Relaxed structures from a DFT study of these cases:
- bis(cyclopentadienyl)ruthenium adsorbed on a full inhibitor layer of pyridine (bound by pyridine → C5H4N* + ½ H2; 4.7 per nm²) on bare Cu(111)
- the reaction RuCp2 → C10H9Ru* + H* (by C-H scission; RuCp2 = bis(cyclopentadienyl)ruthenium) at a full inhibitor layer of pyridine (bound by pyridine → C5H4N* + ½ H2; 4.7 per nm²) on bare Cu(111)
- the reaction [C5H4N]* + RuCp2 → C5H5* + [C5H4N]Ru(C5H5)* (RuCp2 = bis(cyclopentadienyl)ruthenium) at a full inhibitor layer of pyridine (bound by pyridine → C5H4N* + ½ H2; 4.7 per nm²) on bare Cu(111)
- bis(cyclopentadienyl)ruthenium adsorbed on a full inhibitor layer of pyridine (bound by pyridine → C5H4N* + ½ H2; 4.7 per nm²), less one molecule per cell, on bare Cu(111)
- the reaction RuCp2 → C10H9Ru* + H* (by C-H scission; RuCp2 = bis(cyclopentadienyl)ruthenium) at a full inhibitor layer of pyridine (bound by pyridine → C5H4N* + ½ H2; 4.7 per nm²), less one molecule per cell, on bare Cu(111)

They can include metastable forms and reference structures, such as a clean host or a free molecule. Learned potentials proposed many of the starting structures, and made any amorphous part.

A slab (C45Cu108H38N7Ru), relaxed in r2SCAN+rVV10 with the first 54 atoms held:
199
Lattice="13.0813 0 0 -6.5407 11.3288 0 0 0 30" pbc="T T F"
Cu 2.907 0 6
Cu 7.267 0 6
Cu 11.628 0 6
Cu 0.727 1.259 6
Cu 5.087 1.259 6
Cu 9.448 1.259 6
Cu -1.454 2.518 6
Cu 2.907 2.518 6
Cu 7.267 2.518 6
Cu 0.727 3.776 6
Cu 5.087 3.776 6
Cu 9.448 3.776 6
Cu -1.454 5.035 6
Cu 2.907 5.035 6
Cu 7.267 5.035 6
Cu -3.634 6.294 6
Cu 0.727 6.294 6
Cu 5.087 6.294 6
Cu -1.454 7.553 6
Cu 2.907 7.553 6
Cu 7.267 7.553 6
Cu -3.634 8.811 6
Cu 0.727 8.811 6
Cu 5.087 8.811 6
Cu -5.814 10.07 6
Cu -1.453 10.07 6
Cu 2.907 10.07 6
Cu 1.454 0 8.056
Cu 5.814 0 8.056
Cu 10.174 0 8.056
Cu -0.727 1.259 8.056
Cu 3.634 1.259 8.056
Cu 7.994 1.259 8.056
Cu 1.454 2.518 8.056
Cu 5.814 2.518 8.056
Cu 10.174 2.518 8.056
Cu -0.727 3.776 8.056
Cu 3.634 3.776 8.056
Cu 7.994 3.776 8.056
Cu -2.907 5.035 8.056
Cu 1.454 5.035 8.056
Cu 5.814 5.035 8.056
Cu -0.727 6.294 8.056
Cu 3.634 6.294 8.056
Cu 7.994 6.294 8.056
Cu -2.907 7.553 8.056
Cu 1.454 7.553 8.056
Cu 5.814 7.553 8.056
Cu -5.087 8.811 8.056
Cu -0.727 8.811 8.056
Cu 3.634 8.811 8.056
Cu -2.907 10.07 8.056
Cu 1.454 10.07 8.056
Cu 5.814 10.07 8.056
Cu 2.177 1.249 10.049
Cu 10.9 3.771 10.049
Cu 0.003 0.02 10.097
Cu 8.705 0.008 10.142
Cu 6.546 1.238 10.058
Cu 10.899 1.24 10.136
Cu 8.742 2.497 10.105
Cu 2.188 3.763 10.136
Cu 6.527 3.775 10.137
Cu 0.003 5.01 10.101
Cu 4.362 4.999 10.094
Cu 8.712 5.009 10.134
Cu -2.213 6.303 10.1
Cu 2.161 6.276 10.074
Cu 8.693 7.526 10.052
Cu -0.017 7.56 10.1
Cu 4.377 7.552 10.101
Cu -2.182 8.782 10.117
Cu 2.158 8.806 10.078
Cu 6.527 8.793 10.141
Cu -4.396 10.05 10.076
Cu 4.382 10.061 10.107
Cu -2.165 11.312 10.088
Cu -0.001 2.512 10.156
Cu 4.37 2.491 10.152
Cu 6.518 6.263 10.156
Cu -0.014 10.05 10.152
Cu 2.887 7.561 12.043
Cu -3.645 11.272 12.032
Cu 2.939 2.408 12.137
Cu 7.301 2.476 12.051
Cu -1.452 2.587 12.147
Cu -1.477 5.069 12.051
Cu 2.895 5.094 12.132
Cu 0.697 6.311 12.099
Cu 9.413 6.33 12.148
Cu -3.707 8.792 12.061
Cu 2.927 10.046 12.074
Cu -5.815 10.109 12.145
Cu 11.695 0.043 12.16
Cu 9.41 1.141 12.224
Cu 5.157 1.207 12.167
Cu 0.802 1.278 12.196
Cu 5.103 3.658 12.238
Cu 9.518 3.773 12.162
Cu 0.704 3.886 12.222
Cu 7.276 4.908 12.223
Cu 5.026 6.256 12.173
Cu -1.491 7.487 12.231
Cu 7.259 7.544 12.16
Cu 5.059 8.729 12.225
Cu 0.804 8.834 12.189
Cu -1.572 9.95 12.159
Cu 0.692 11.324 12.219
C 1.812 2.117 13.819
C 10.45 2.924 13.808
C 4.013 5.462 13.804
C 6.041 0.295 13.863
C 7.977 6.882 13.863
C 5.634 10.711 13.93
C -0.674 7.496 14.003
N -1.381 10.588 14.019
N 9.771 1.763 14.081
N 1.207 3.323 14.067
N 4.661 4.287 14.094
N 7.744 5.546 14.07
N 0.45 8.272 14.067
N 5.428 9.369 14.087
H 2.778 0.433 14.733
H -1.544 4.544 14.68
H 2.998 7.147 14.653
H -4.586 8.731 14.813
C 2.302 1.388 14.917
H 7.178 1.762 14.93
C 10.97 3.648 14.892
C 3.526 6.228 14.878
C 6.48 0.939 15.032
H -0.484 1.212 14.973
C 8.341 7.668 14.969
C 12.439 0.145 15.077
H -2.109 6.429 15.193
C -1.185 6.994 15.213
C 1.059 8.538 15.228
H 1.939 9.176 15.164
H -2.554 9.396 15.208
C -1.848 10.219 15.209
C 9.616 1.328 15.329
C 1.089 3.803 15.305
H 7.748 3.921 15.332
C 7.903 4.995 15.276
H 5.38 7.713 15.305
C 5.501 8.788 15.287
H 9.107 0.375 15.436
C 4.85 3.902 15.357
H 0.634 4.784 15.4
H 5.341 2.948 15.495
C 2.162 1.87 16.209
C 10.772 3.224 16.198
C 3.739 5.841 16.192
C 8.456 7.109 16.233
C 6.039 0.534 16.285
C 5.931 10.885 16.332
C 10.076 2.042 16.428
C 1.54 3.097 16.412
C 4.429 4.66 16.439
C 8.248 5.742 16.392
C -0.549 7.248 16.419
C 0.605 8.03 16.433
C 5.731 9.514 16.446
C -1.429 10.83 16.38
H 2.542 1.296 17.049
H -1.912 3.804 17.026
H 3.374 6.455 17.01
H -4.37 7.729 17.087
H 12.661 0.165 17.211
H 6.416 1.008 17.185
H -0.956 6.854 17.347
H -1.814 10.495 17.335
H 9.899 1.667 17.429
H 1.428 3.522 17.403
H 4.622 4.312 17.447
H 8.346 5.261 17.358
H 1.129 8.259 17.353
H 5.772 9.004 17.401
H 2.063 10.775 17.466
H 7.507 2.957 17.599
C 2.038 10.748 18.545
C 7.488 2.893 18.677
H -0.054 10.08 18.969
H 10.653 0.029 19.122
H 5.396 2.223 19.119
H 9.561 3.521 19.244
C 0.913 10.379 19.344
C 3.121 11.057 19.424
C 6.373 2.507 19.482
C 8.579 3.192 19.549
Ru 8.01 1.104 19.814
C 1.3 10.459 20.717
C 2.665 10.88 20.766
C 6.775 2.568 20.852
C 8.138 2.993 20.894
H 0.673 10.239 21.567
H 6.157 2.335 21.705
H 3.249 11.034 21.66
H 8.73 3.137 21.784

A slab (C45Cu108H38N7Ru), relaxed in r2SCAN+rVV10 with the first 54 atoms held:
199
Lattice="13.0813 0 0 -6.5407 11.3288 0 0 0 30" pbc="T T F"
Cu 2.907 0 6
Cu 7.267 0 6
Cu 11.628 0 6
Cu 0.727 1.259 6
Cu 5.087 1.259 6
Cu 9.448 1.259 6
Cu -1.454 2.518 6
Cu 2.907 2.518 6
Cu 7.267 2.518 6
Cu 0.727 3.776 6
Cu 5.087 3.776 6
Cu 9.448 3.776 6
Cu -1.454 5.035 6
Cu 2.907 5.035 6
Cu 7.267 5.035 6
Cu -3.634 6.294 6
Cu 0.727 6.294 6
Cu 5.087 6.294 6
Cu -1.454 7.553 6
Cu 2.907 7.553 6
Cu 7.267 7.553 6
Cu -3.634 8.811 6
Cu 0.727 8.811 6
Cu 5.087 8.811 6
Cu -5.814 10.07 6
Cu -1.453 10.07 6
Cu 2.907 10.07 6
Cu 1.454 0 8.056
Cu 5.814 0 8.056
Cu 10.174 0 8.056
Cu -0.727 1.259 8.056
Cu 3.634 1.259 8.056
Cu 7.994 1.259 8.056
Cu 1.454 2.518 8.056
Cu 5.814 2.518 8.056
Cu 10.174 2.518 8.056
Cu -0.727 3.776 8.056
Cu 3.634 3.776 8.056
Cu 7.994 3.776 8.056
Cu -2.907 5.035 8.056
Cu 1.454 5.035 8.056
Cu 5.814 5.035 8.056
Cu -0.727 6.294 8.056
Cu 3.634 6.294 8.056
Cu 7.994 6.294 8.056
Cu -2.907 7.553 8.056
Cu 1.454 7.553 8.056
Cu 5.814 7.553 8.056
Cu -5.087 8.811 8.056
Cu -0.727 8.811 8.056
Cu 3.634 8.811 8.056
Cu -2.907 10.07 8.056
Cu 1.454 10.07 8.056
Cu 5.814 10.07 8.056
Cu 2.176 1.245 10.046
Cu 10.898 3.769 10.046
Cu 8.695 7.525 10.046
Cu 0.002 0.017 10.092
Cu 8.704 0.004 10.134
Cu 6.544 1.235 10.054
Cu 10.899 1.238 10.131
Cu 4.368 2.487 10.146
Cu 8.74 2.495 10.1
Cu 2.186 3.76 10.131
Cu 6.525 3.773 10.132
Cu 0 5.007 10.096
Cu 4.361 4.997 10.089
Cu 8.709 5.008 10.131
Cu -2.213 6.301 10.098
Cu 2.162 6.274 10.069
Cu 6.518 6.261 10.148
Cu 4.376 7.55 10.096
Cu -0.018 7.558 10.096
Cu -2.18 8.78 10.116
Cu 2.157 8.803 10.075
Cu 6.527 8.79 10.136
Cu -4.395 10.048 10.071
Cu -0.014 10.047 10.149
Cu 4.382 10.058 10.102
Cu -2.165 11.308 10.086
Cu -0.002 2.511 10.15
Cu 7.299 2.473 12.045
Cu -1.48 5.068 12.049
Cu 2.887 7.557 12.04
Cu -3.645 11.27 12.03
Cu 2.935 2.404 12.132
Cu -1.454 2.587 12.141
Cu 2.894 5.089 12.124
Cu 0.699 6.307 12.088
Cu 9.411 6.331 12.144
Cu -3.704 8.793 12.055
Cu 2.929 10.041 12.068
Cu -5.814 10.106 12.135
Cu 11.695 0.039 12.155
Cu 9.41 1.136 12.21
Cu 5.156 1.203 12.156
Cu 0.799 1.276 12.183
Cu 5.097 3.653 12.231
Cu 9.513 3.772 12.152
Cu 0.7 3.884 12.218
Cu 7.266 4.904 12.219
Cu 5.027 6.254 12.161
Cu -1.489 7.485 12.229
Cu 7.265 7.539 12.15
Cu 5.064 8.725 12.216
Cu 0.806 8.832 12.188
Cu -1.568 9.949 12.165
Cu 0.694 11.322 12.21
C 1.814 2.119 13.812
C 10.431 2.926 13.797
C 4.039 5.484 13.791
C 8.009 6.861 13.844
C 6.054 0.307 13.855
C 5.635 10.704 13.922
C -0.679 7.498 14.003
N -1.363 10.596 14.024
N 9.768 1.754 14.063
N 1.197 3.319 14.063
N 4.641 4.285 14.085
N 7.72 5.538 14.07
N 0.45 8.267 14.067
N 5.443 9.358 14.079
H 3.052 7.189 14.63
H 2.774 0.431 14.726
H -1.594 4.56 14.681
H -4.507 8.706 14.776
C 2.288 1.381 14.912
H 7.178 1.798 14.901
C 10.935 3.653 14.886
C 3.542 6.25 14.86
C 8.381 7.651 14.945
C 6.489 0.97 15.015
H -0.501 1.208 14.966
C 12.435 0.139 15.069
H -2.118 6.44 15.195
C -1.192 7 15.215
C 1.06 8.531 15.228
H 1.942 9.165 15.163
H -2.522 9.41 15.234
C -1.823 10.239 15.22
C 9.616 1.31 15.308
C 1.053 3.784 15.304
C 4.77 3.874 15.347
C 7.834 5.003 15.286
H 5.422 7.701 15.297
C 5.531 8.777 15.278
H 9.119 0.35 15.408
H 7.629 3.939 15.359
H 0.59 4.761 15.402
H 5.22 2.901 15.488
C 2.118 1.846 16.207
C 10.74 3.219 16.189
C 3.702 5.842 16.174
C 8.457 7.109 16.219
C 6.05 0.581 16.274
C 5.941 10.878 16.323
C 10.062 2.025 16.412
C 1.485 3.067 16.412
C 4.34 4.632 16.426
C 8.192 5.754 16.397
C -0.555 7.251 16.421
C 0.603 8.026 16.434
C 5.762 9.504 16.436
C -1.408 10.87 16.383
H 2.483 1.263 17.047
H -1.958 3.802 17.022
H 3.331 6.457 16.988
H -4.359 7.733 17.067
H 12.669 0.16 17.201
H 6.42 1.073 17.167
H -0.964 6.862 17.349
H -1.79 10.545 17.343
H 9.891 1.642 17.41
H 1.349 3.478 17.405
H 4.484 4.263 17.435
H 8.254 5.287 17.372
H 1.127 8.255 17.354
H 5.814 8.994 17.391
H 1.973 10.753 17.429
H 7.57 2.969 17.642
C 2.003 10.715 18.507
C 7.581 2.893 18.719
H -0.083 10.101 19.032
H 4.121 11.259 18.982
H 5.485 2.276 19.217
H 9.687 3.456 19.229
C 3.137 10.985 19.332
C 0.909 10.371 19.36
C 6.48 2.526 19.553
C 8.707 3.15 19.56
Ru 8.088 1.075 19.814
C 1.367 10.429 20.712
C 2.744 10.81 20.695
C 6.927 2.556 20.91
C 8.302 2.942 20.915
H 0.779 10.219 21.592
H 3.378 10.938 21.559
H 6.329 2.33 21.78
H 8.925 3.06 21.788

A slab (C40Cu108H34N6Ru), relaxed in r2SCAN+rVV10 with the first 54 atoms held:
189
Lattice="13.0813 0 0 -6.5407 11.3288 0 0 0 27.5" pbc="T T F"
Cu 2.907 0 6
Cu 7.267 0 6
Cu 11.628 0 6
Cu 0.727 1.259 6
Cu 5.087 1.259 6
Cu 9.448 1.259 6
Cu -1.454 2.518 6
Cu 2.907 2.518 6
Cu 7.267 2.518 6
Cu 0.727 3.776 6
Cu 5.087 3.776 6
Cu 9.448 3.776 6
Cu -1.454 5.035 6
Cu 2.907 5.035 6
Cu 7.267 5.035 6
Cu -3.634 6.294 6
Cu 0.727 6.294 6
Cu 5.087 6.294 6
Cu -1.454 7.553 6
Cu 2.907 7.553 6
Cu 7.267 7.553 6
Cu -3.634 8.811 6
Cu 0.727 8.811 6
Cu 5.087 8.811 6
Cu -5.814 10.07 6
Cu -1.453 10.07 6
Cu 2.907 10.07 6
Cu 1.454 0 8.055
Cu 5.814 0 8.055
Cu 10.174 0 8.055
Cu -0.727 1.259 8.055
Cu 3.634 1.259 8.055
Cu 7.994 1.259 8.055
Cu 1.454 2.518 8.055
Cu 5.814 2.518 8.055
Cu 10.174 2.518 8.055
Cu -0.727 3.776 8.055
Cu 3.634 3.776 8.055
Cu 7.994 3.776 8.055
Cu -2.907 5.035 8.055
Cu 1.454 5.035 8.055
Cu 5.814 5.035 8.055
Cu -0.727 6.294 8.055
Cu 3.634 6.294 8.055
Cu 7.994 6.294 8.055
Cu -2.907 7.553 8.055
Cu 1.454 7.553 8.055
Cu 5.814 7.553 8.055
Cu -5.087 8.811 8.055
Cu -0.727 8.811 8.055
Cu 3.634 8.811 8.055
Cu -2.907 10.07 8.055
Cu 1.454 10.07 8.055
Cu 5.814 10.07 8.055
Cu 2.17 1.243 10.045
Cu 8.7 0.021 10.142
Cu 6.542 1.254 10.052
Cu 4.349 2.506 10.149
Cu 8.739 2.504 10.112
Cu 2.168 3.75 10.138
Cu 6.512 3.791 10.145
Cu 10.894 3.766 10.063
Cu 0.015 4.992 10.11
Cu 4.36 5.024 10.104
Cu -2.212 6.282 10.073
Cu 2.19 6.275 10.081
Cu 6.532 6.262 10.134
Cu 0.002 7.534 10.061
Cu 8.714 7.525 10.062
Cu 4.374 7.554 10.11
Cu -2.169 8.821 10.097
Cu 2.173 8.794 10.067
Cu 6.522 8.797 10.128
Cu -4.397 10.046 10.08
Cu -0.016 10.071 10.131
Cu 4.345 10.067 10.068
Cu -2.157 11.321 10.087
Cu 6.536 11.316 10.143
Cu 10.901 1.233 10.163
Cu -0.013 2.515 10.161
Cu 8.709 5.012 10.161
Cu 7.262 2.511 12.037
Cu -1.442 5.071 12.046
Cu -3.606 11.282 12.006
Cu 0.742 1.233 12.149
Cu 5.129 1.249 12.138
Cu 2.878 5.062 12.099
Cu 0.731 6.311 12.099
Cu -1.42 7.533 12.058
Cu 7.304 7.517 12.088
Cu 2.878 7.551 12.112
Cu -3.61 8.773 12.064
Cu 0.721 8.788 12.1
Cu 2.824 10.023 12.073
Cu 9.379 1.145 12.249
Cu 2.871 2.41 12.159
Cu -1.468 2.547 12.189
Cu 5.004 3.715 12.226
Cu 9.518 3.756 12.168
Cu -3.577 6.347 12.18
Cu 5.082 6.374 12.168
Cu 5.015 8.855 12.175
Cu -5.687 10.008 12.199
Cu 0.667 11.324 12.218
Cu 5.075 11.275 12.194
Cu 0.695 3.863 12.311
Cu 7.254 4.951 12.267
Cu -1.521 9.972 12.268
C 6.048 0.463 13.84
C 1.705 1.982 13.808
C 10.416 2.902 13.844
C 5.393 10.094 13.836
C 4.834 5.773 13.976
C 8.903 6.212 14.006
N 9.73 1.751 14.125
N 4.541 4.441 14.053
N 6.727 9.865 14.062
N 1.086 3.145 14.195
N 7.946 5.25 14.151
N -1.334 10.752 14.152
H 2.59 0.158 14.497
H 7.103 2.144 14.642
H -0.278 5.831 14.597
H -1.034 8.373 14.567
H -1.742 4.624 14.721
C 2.098 1.073 14.806
H 3.48 10.217 14.771
C 6.45 1.314 14.885
C 10.846 3.684 14.927
C 0.324 6.657 14.939
C -0.082 8.019 14.919
C 4.539 10.097 14.95
H 5.228 7.537 15.123
H -2.915 7.59 15.056
H 4.015 2.8 15.186
C 4.275 3.85 15.229
C 4.953 6.492 15.173
C -3.666 6.817 15.164
H -4.823 9.393 15.347
C 7.2 9.622 15.282
C 9.49 1.373 15.378
H 6.811 4.061 15.389
C 7.566 4.836 15.362
C 1.665 6.598 15.411
C 1.008 8.816 15.381
C -1.769 10.57 15.399
H 8.909 0.469 15.506
C 0.859 3.392 15.486
H 2.26 5.708 15.52
H 1.008 9.892 15.47
H -2.452 9.739 15.556
H 0.372 4.325 15.737
C 2.086 7.931 15.689
C 1.845 1.321 16.146
H 3.057 8.214 16.055
C 6.035 1.101 16.19
C 10.631 3.277 16.234
C 5.036 9.927 16.235
C 4.349 4.539 16.427
C 4.726 5.881 16.395
C 8.993 6.417 16.423
C 6.391 9.665 16.409
C 5.169 0.044 16.458
C 9.939 2.097 16.473
C 1.213 2.506 16.496
C 8.067 5.387 16.529
H 2.138 0.603 16.905
H 6.371 1.758 16.986
Ru 0.396 7.461 16.972
H -2.088 3.879 17.06
H 4.37 9.968 17.092
H 4.828 6.447 17.316
H -3.693 6.893 17.315
H 4.122 4.03 17.356
H 6.815 9.488 17.39
H 9.738 1.744 17.477
H 0.989 2.752 17.527
H 7.72 5.025 17.489
H -1.732 11.17 17.459
H -1.721 5.769 18.089
H -2.116 8.437 18.113
C -0.991 6.513 18.366
C -1.202 7.926 18.378
C 0.35 6.263 18.794
C 0.007 8.55 18.816
H 0.816 5.295 18.892
H 0.168 9.611 18.929
C 0.966 7.522 19.073
H 1.978 7.672 19.417

A slab (C40Cu108H34N6Ru), relaxed in r2SCAN+rVV10 with the first 54 atoms held:
189
Lattice="13.0813 0 0 -6.5407 11.3288 0 0 0 27.5" pbc="T T F"
Cu 2.907 0 6
Cu 7.267 0 6
Cu 11.628 0 6
Cu 0.727 1.259 6
Cu 5.087 1.259 6
Cu 9.448 1.259 6
Cu -1.454 2.518 6
Cu 2.907 2.518 6
Cu 7.267 2.518 6
Cu 0.727 3.776 6
Cu 5.087 3.776 6
Cu 9.448 3.776 6
Cu -1.454 5.035 6
Cu 2.907 5.035 6
Cu 7.267 5.035 6
Cu -3.634 6.294 6
Cu 0.727 6.294 6
Cu 5.087 6.294 6
Cu -1.454 7.553 6
Cu 2.907 7.553 6
Cu 7.267 7.553 6
Cu -3.634 8.811 6
Cu 0.727 8.811 6
Cu 5.087 8.811 6
Cu -5.814 10.07 6
Cu -1.453 10.07 6
Cu 2.907 10.07 6
Cu 1.454 0 8.055
Cu 5.814 0 8.055
Cu 10.174 0 8.055
Cu -0.727 1.259 8.055
Cu 3.634 1.259 8.055
Cu 7.994 1.259 8.055
Cu 1.454 2.518 8.055
Cu 5.814 2.518 8.055
Cu 10.174 2.518 8.055
Cu -0.727 3.776 8.055
Cu 3.634 3.776 8.055
Cu 7.994 3.776 8.055
Cu -2.907 5.035 8.055
Cu 1.454 5.035 8.055
Cu 5.814 5.035 8.055
Cu -0.727 6.294 8.055
Cu 3.634 6.294 8.055
Cu 7.994 6.294 8.055
Cu -2.907 7.553 8.055
Cu 1.454 7.553 8.055
Cu 5.814 7.553 8.055
Cu -5.087 8.811 8.055
Cu -0.727 8.811 8.055
Cu 3.634 8.811 8.055
Cu -2.907 10.07 8.055
Cu 1.454 10.07 8.055
Cu 5.814 10.07 8.055
Cu 2.171 1.245 10.044
Cu 8.701 0.022 10.143
Cu 6.543 1.255 10.053
Cu 4.35 2.507 10.149
Cu 8.739 2.505 10.112
Cu 2.169 3.751 10.138
Cu 6.513 3.792 10.145
Cu 10.894 3.766 10.062
Cu 0.016 4.995 10.109
Cu 4.361 5.025 10.104
Cu -2.211 6.284 10.073
Cu 2.19 6.276 10.081
Cu 6.532 6.263 10.135
Cu 0.003 7.536 10.061
Cu 8.714 7.527 10.061
Cu 4.375 7.555 10.111
Cu -2.169 8.823 10.097
Cu 2.174 8.796 10.067
Cu 6.523 8.799 10.127
Cu -4.396 10.047 10.079
Cu -0.016 10.072 10.132
Cu 4.346 10.067 10.068
Cu -2.157 11.323 10.087
Cu 6.536 11.317 10.142
Cu 10.902 1.235 10.164
Cu -0.013 2.517 10.16
Cu 8.71 5.014 10.163
Cu 7.263 2.512 12.038
Cu -1.443 5.072 12.044
Cu -3.606 11.284 12.005
Cu 0.741 1.235 12.148
Cu 5.131 1.249 12.14
Cu 2.878 5.063 12.099
Cu 0.731 6.311 12.102
Cu -1.42 7.535 12.057
Cu 7.303 7.519 12.088
Cu 2.877 7.552 12.109
Cu -3.61 8.775 12.063
Cu 0.722 8.789 12.102
Cu 2.825 10.023 12.074
Cu 2.872 2.412 12.159
Cu -1.468 2.549 12.188
Cu 5.005 3.715 12.224
Cu 9.517 3.757 12.168
Cu -3.576 6.351 12.178
Cu 5.08 6.373 12.172
Cu 5.015 8.854 12.175
Cu -5.687 10.01 12.198
Cu 0.669 11.326 12.218
Cu 5.076 11.274 12.194
Cu 9.383 1.145 12.25
Cu 0.695 3.863 12.31
Cu 7.255 4.953 12.268
Cu -1.521 9.974 12.265
C 6.056 0.459 13.842
C 1.705 1.987 13.807
C 10.406 2.91 13.844
C 5.396 10.093 13.834
C 4.833 5.768 13.98
C 8.904 6.219 14.004
N 9.731 1.753 14.127
N 4.548 4.434 14.051
N 6.73 9.864 14.06
N -1.333 10.751 14.15
N 1.083 3.148 14.195
N 7.948 5.257 14.151
H 2.588 0.162 14.494
H -0.288 5.827 14.592
H -1.044 8.372 14.57
H 7.118 2.132 14.653
H -1.757 4.638 14.716
C 2.096 1.076 14.804
H 3.483 10.216 14.769
C 6.46 1.304 14.892
C 10.839 3.693 14.925
C 0.317 6.653 14.928
C -0.089 8.016 14.914
C 4.543 10.095 14.949
H 5.207 7.531 15.133
H -2.911 7.596 15.052
H 4.03 2.785 15.177
C 4.283 3.837 15.224
C 4.941 6.484 15.179
C -3.662 6.824 15.161
H -4.819 9.391 15.344
C 7.203 9.619 15.279
C 9.503 1.373 15.382
H 6.816 4.067 15.392
C 7.57 4.843 15.363
C 1.662 6.593 15.392
C 1.005 8.811 15.371
C -1.772 10.568 15.395
H 8.928 0.465 15.513
C 0.851 3.391 15.486
H 2.256 5.702 15.498
H -2.46 9.741 15.548
H 1.006 9.887 15.463
H 0.36 4.321 15.738
C 2.085 7.926 15.67
H 3.057 8.209 16.032
C 1.841 1.322 16.144
C 6.042 1.088 16.195
C 10.636 3.284 16.233
C 5.039 9.922 16.233
C 4.345 4.524 16.425
C 4.712 5.868 16.398
C 9 6.424 16.421
C 6.394 9.658 16.407
C 5.169 0.036 16.458
C 9.954 2.099 16.474
C 1.205 2.504 16.495
C 8.075 5.394 16.529
H 2.134 0.602 16.902
H 6.381 1.741 16.994
Ru 0.404 7.452 16.961
H -2.082 3.888 17.057
H 4.373 9.962 17.09
H 4.801 6.433 17.322
H -3.682 6.9 17.311
H 4.117 4.01 17.352
H 6.819 9.478 17.387
H 9.762 1.744 17.48
H 0.98 2.748 17.526
H 7.731 5.03 17.49
H -1.736 11.161 17.457
H -1.73 5.786 18.082
H -2.082 8.461 18.124
C -0.986 6.517 18.356
C -1.175 7.935 18.378
C 0.355 6.244 18.773
C 0.048 8.536 18.81
H 0.806 5.267 18.862
H 0.228 9.594 18.928
C 0.992 7.491 19.056
H 2.009 7.621 19.393
